Relaxed structures from a DFT study of SiHCl2 adsorbed on Ni(111)

They can include metastable forms and reference structures, such as a clean host or a free molecule. Learned potentials proposed many of the starting structures, and made any amorphous part.

A slab (Cl2HNi64Si, net moment 39 μB), relaxed in rev-vdW-DF2 with the first 32 atoms held:
68
Lattice="9.8909 0 0 -4.9455 8.5658 0 0 0 22.5" pbc="T T F"
Ni 0 0 6
Ni 2.473 0 6
Ni 4.946 0 6
Ni 7.418 0 6
Ni -1.236 2.141 6
Ni 1.236 2.141 6
Ni 3.709 2.141 6
Ni 6.182 2.141 6
Ni -2.473 4.283 6
Ni 0 4.283 6
Ni 2.473 4.283 6
Ni 4.946 4.283 6
Ni -3.709 6.424 6
Ni -1.236 6.424 6
Ni 1.236 6.424 6
Ni 3.709 6.424 6
Ni 0 1.428 8.019
Ni 2.473 1.428 8.019
Ni 4.946 1.428 8.019
Ni 7.418 1.428 8.019
Ni -1.236 3.569 8.019
Ni 1.236 3.569 8.019
Ni 3.709 3.569 8.019
Ni 6.182 3.569 8.019
Ni -2.473 5.71 8.019
Ni 0 5.71 8.019
Ni 2.473 5.71 8.019
Ni 4.946 5.71 8.019
Ni -3.709 7.852 8.019
Ni -1.236 7.852 8.019
Ni 1.236 7.852 8.019
Ni 3.709 7.852 8.019
Ni 1.244 0.708 10.024
Ni 3.716 0.707 10.021
Ni 6.184 0.706 10.02
Ni 8.655 0.707 10.025
Ni 4.95 2.848 10.027
Ni 0.004 2.854 10.024
Ni 2.476 2.852 10.028
Ni 7.424 2.851 10.029
Ni -1.231 5.005 10.045
Ni 1.24 5.004 10.044
Ni 3.712 4.994 10.024
Ni 6.188 4.995 10.024
Ni -2.457 7.133 10.041
Ni 2.466 7.132 10.041
Ni 4.95 7.137 10.024
Ni 0.005 7.115 10.08
Ni 0.005 0 12.022
Ni 2.466 0.022 12.015
Ni 4.95 0.024 12.038
Ni 7.432 0.02 12.016
Ni -1.23 2.133 12.026
Ni 1.239 2.134 12.025
Ni 3.715 2.141 12.024
Ni 6.186 2.14 12.023
Ni 0.005 4.246 12.007
Ni 2.491 4.259 12.015
Ni 4.952 4.271 12.022
Ni 7.413 4.258 12.014
Ni 3.738 6.418 12.011
Ni 6.166 6.42 12.011
Ni -1.266 6.406 12.157
Ni 1.276 6.406 12.156
Si 0.016 7.528 13.949
Cl -1.657 6.246 14.542
Cl 1.676 6.219 14.534
H 0.028 8.451 15.121

A slab (Cl2HNi64Si, net moment 38.3 μB), relaxed in rev-vdW-DF2 with the first 32 atoms held:
68
Lattice="9.8909 0 0 -4.9455 8.5658 0 0 0 22.5" pbc="T T F"
Ni 0 0 6
Ni 2.473 0 6
Ni 4.946 0 6
Ni 7.418 0 6
Ni -1.236 2.141 6
Ni 1.236 2.141 6
Ni 3.709 2.141 6
Ni 6.182 2.141 6
Ni -2.473 4.283 6
Ni 0 4.283 6
Ni 2.473 4.283 6
Ni 4.946 4.283 6
Ni -3.709 6.424 6
Ni -1.236 6.424 6
Ni 1.236 6.424 6
Ni 3.709 6.424 6
Ni 0 1.428 8.019
Ni 2.473 1.428 8.019
Ni 4.946 1.428 8.019
Ni 7.418 1.428 8.019
Ni -1.236 3.569 8.019
Ni 1.236 3.569 8.019
Ni 3.709 3.569 8.019
Ni 6.182 3.569 8.019
Ni -2.473 5.71 8.019
Ni 0 5.71 8.019
Ni 2.473 5.71 8.019
Ni 4.946 5.71 8.019
Ni -3.709 7.852 8.019
Ni -1.236 7.852 8.019
Ni 1.236 7.852 8.019
Ni 3.709 7.852 8.019
Ni 1.245 0.709 10.028
Ni 3.716 0.71 10.027
Ni 6.189 0.706 10.032
Ni 8.66 0.707 10.032
Ni 0.008 2.849 10.019
Ni 2.474 2.867 10.048
Ni 4.949 2.853 10.029
Ni 7.427 2.853 10.03
Ni -1.234 5 10.017
Ni 1.246 4.997 10.045
Ni 6.185 4.993 10.03
Ni -2.458 7.13 10.035
Ni 0.008 7.13 10.034
Ni 2.478 7.132 10.026
Ni 4.951 7.13 10.029
Ni 3.7 4.992 10.056
Ni 4.935 0.02 12.026
Ni 1.234 2.115 12.017
Ni 3.722 2.129 12.021
Ni 6.189 2.14 12.026
Ni 8.655 2.127 12.025
Ni -0.045 4.232 12.018
Ni 4.962 4.279 12.023
Ni 7.41 4.274 12.031
Ni -3.694 6.418 12.025
Ni 3.74 6.436 12.046
Ni -4.918 8.565 12.026
Ni -2.46 8.552 12.028
Ni 7.434 0.02 12.054
Ni 2.491 4.25 12.135
Ni -1.218 6.411 12.059
Ni 1.252 6.473 12.108
H 2.479 7.173 12.991
Si 0.519 5.3 13.809
Cl 2.259 4.296 14.631
Cl -0.482 5.896 15.512

A slab (Cl2HNi64Si, net moment 39 μB), relaxed in rev-vdW-DF2 with the first 32 atoms held:
68
Lattice="9.8909 0 0 -4.9455 8.5658 0 0 0 22.5" pbc="T T F"
Ni 0 0 6
Ni 2.473 0 6
Ni 4.946 0 6
Ni 7.418 0 6
Ni -1.236 2.141 6
Ni 1.236 2.141 6
Ni 3.709 2.141 6
Ni 6.182 2.141 6
Ni -2.473 4.283 6
Ni 0 4.283 6
Ni 2.473 4.283 6
Ni 4.946 4.283 6
Ni -3.709 6.424 6
Ni -1.236 6.424 6
Ni 1.236 6.424 6
Ni 3.709 6.424 6
Ni 0 1.428 8.019
Ni 2.473 1.428 8.019
Ni 4.946 1.428 8.019
Ni 7.418 1.428 8.019
Ni -1.236 3.569 8.019
Ni 1.236 3.569 8.019
Ni 3.709 3.569 8.019
Ni 6.182 3.569 8.019
Ni -2.473 5.71 8.019
Ni 0 5.71 8.019
Ni 2.473 5.71 8.019
Ni 4.946 5.71 8.019
Ni -3.709 7.852 8.019
Ni -1.236 7.852 8.019
Ni 1.236 7.852 8.019
Ni 3.709 7.852 8.019
Ni 1.24 0.711 10.027
Ni 3.716 0.714 10.028
Ni 6.188 0.722 10.038
Ni 8.657 0.713 10.023
Ni 4.962 2.844 10.044
Ni 0.002 2.853 10.023
Ni 2.482 2.855 10.026
Ni -1.24 4.987 10.038
Ni 1.242 4.993 10.025
Ni 3.718 4.991 10.022
Ni 6.2 4.988 10.044
Ni -2.469 7.133 10.028
Ni 0.006 7.135 10.025
Ni 2.478 7.135 10.025
Ni 4.95 7.13 10.026
Ni 7.412 2.859 10.085
Ni 2.474 -0.001 12.024
Ni -1.195 2.117 12.015
Ni 1.248 2.135 12.025
Ni 3.688 2.137 12.023
Ni 0.026 4.275 12.011
Ni 2.475 4.284 12.022
Ni 4.931 4.291 12.033
Ni -3.716 6.445 12.023
Ni -1.222 6.44 12.011
Ni 1.246 6.418 12.022
Ni 3.709 6.421 12.022
Ni -0.007 8.545 12.011
Ni 2.492 8.547 12.011
Ni -4.935 8.559 12.025
Ni 6.178 2.101 12.156
Ni -2.439 4.306 12.156
Si 5.827 3.772 13.957
Cl 6.125 1.685 14.543
Cl -2.11 4.564 14.543
H 5.022 4.234 15.125

A slab (Cl2HNi64Si, net moment 38.2 μB), relaxed in rev-vdW-DF2 with the first 32 atoms held:
68
Lattice="9.8909 0 0 -4.9455 8.5658 0 0 0 22.5" pbc="T T F"
Ni 0 0 6
Ni 2.473 0 6
Ni 4.946 0 6
Ni 7.418 0 6
Ni -1.236 2.141 6
Ni 1.236 2.141 6
Ni 3.709 2.141 6
Ni 6.182 2.141 6
Ni -2.473 4.283 6
Ni 0 4.283 6
Ni 2.473 4.283 6
Ni 4.946 4.283 6
Ni -3.709 6.424 6
Ni -1.236 6.424 6
Ni 1.236 6.424 6
Ni 3.709 6.424 6
Ni 0 1.428 8.019
Ni 2.473 1.428 8.019
Ni 4.946 1.428 8.019
Ni 7.418 1.428 8.019
Ni -1.236 3.569 8.019
Ni 1.236 3.569 8.019
Ni 3.709 3.569 8.019
Ni 6.182 3.569 8.019
Ni -2.473 5.71 8.019
Ni 0 5.71 8.019
Ni 2.473 5.71 8.019
Ni 4.946 5.71 8.019
Ni -3.709 7.852 8.019
Ni -1.236 7.852 8.019
Ni 1.236 7.852 8.019
Ni 3.709 7.852 8.019
Ni 1.233 0.71 10.036
Ni 3.715 0.711 10.03
Ni 6.191 0.713 10.026
Ni 8.663 0.72 10.04
Ni 0.002 2.849 10.037
Ni 4.957 2.85 10.032
Ni 7.425 2.849 10.036
Ni 2.476 2.852 10.029
Ni -1.23 4.99 10.031
Ni 1.237 4.99 10.037
Ni 3.715 4.996 10.03
Ni 6.191 4.991 10.034
Ni -2.469 7.135 10.029
Ni 0.009 7.135 10.03
Ni 2.479 7.134 10.024
Ni 4.947 7.143 10.037
Ni 1.268 2.142 12.023
Ni 3.716 2.138 12.028
Ni 6.168 2.131 12.038
Ni -2.477 4.301 12.049
Ni 2.483 4.277 12.028
Ni 4.953 4.278 12.026
Ni -3.703 6.421 12.021
Ni -1.23 6.436 12.025
Ni 1.24 6.416 12.027
Ni 3.709 6.404 12.027
Ni 2.453 8.525 12.044
Ni -2.465 8.561 12.025
Ni -0.004 8.558 12.027
Ni -1.222 2.157 12.127
Ni 0.022 4.294 12.055
Ni -4.931 8.558 12.074
H -1.215 3.581 12.989
Si 8.19 0.868 13.857
Cl 9.739 0.007 14.989
Cl 6.91 1.597 15.322

A slab (Cl2HNi64Si, net moment 39.2 μB), relaxed in rev-vdW-DF2 with the first 32 atoms held:
68
Lattice="9.8909 0 0 -4.9455 8.5658 0 0 0 22.5" pbc="T T F"
Ni 0 0 6
Ni 2.473 0 6
Ni 4.946 0 6
Ni 7.418 0 6
Ni -1.236 2.141 6
Ni 1.236 2.141 6
Ni 3.709 2.141 6
Ni 6.182 2.141 6
Ni -2.473 4.283 6
Ni 0 4.283 6
Ni 2.473 4.283 6
Ni 4.946 4.283 6
Ni -3.709 6.424 6
Ni -1.236 6.424 6
Ni 1.236 6.424 6
Ni 3.709 6.424 6
Ni 0 1.428 8.019
Ni 2.473 1.428 8.019
Ni 4.946 1.428 8.019
Ni 7.418 1.428 8.019
Ni -1.236 3.569 8.019
Ni 1.236 3.569 8.019
Ni 3.709 3.569 8.019
Ni 6.182 3.569 8.019
Ni -2.473 5.71 8.019
Ni 0 5.71 8.019
Ni 2.473 5.71 8.019
Ni 4.946 5.71 8.019
Ni -3.709 7.852 8.019
Ni -1.236 7.852 8.019
Ni 1.236 7.852 8.019
Ni 3.709 7.852 8.019
Ni 3.714 0.702 10.006
Ni 6.183 0.714 10.029
Ni 8.661 0.713 10.03
Ni 2.473 2.85 10.027
Ni 4.957 2.866 10.029
Ni 7.423 2.853 10.032
Ni -1.236 4.993 10.028
Ni 1.242 4.993 10.022
Ni 3.721 4.989 10.042
Ni -2.472 7.137 10.029
Ni 0.003 7.136 10.031
Ni 2.478 7.135 10.028
Ni 4.953 7.139 10.027
Ni 1.245 0.729 10.06
Ni 0.016 2.848 10.054
Ni 6.174 4.987 10.058
Ni 3.734 2.106 11.974
Ni 6.201 2.131 12.029
Ni 8.652 2.135 12.025
Ni -2.46 4.28 12.03
Ni -0.008 4.299 12.02
Ni 2.461 4.298 11.997
Ni -3.703 6.431 12.025
Ni -1.234 6.42 12.029
Ni 1.239 6.428 12.023
Ni 3.71 6.44 12.018
Ni -2.457 8.547 12.027
Ni 0.008 8.553 12.032
Ni 2.477 8.563 12.027
Ni 4.945 8.56 12.027
Ni 4.945 4.285 12.143
Ni 1.237 2.149 12.152
Si 3.638 2.305 14.086
Cl 1.542 2.457 14.623
Cl 4.492 4.213 14.642
H 4.152 1.431 15.178
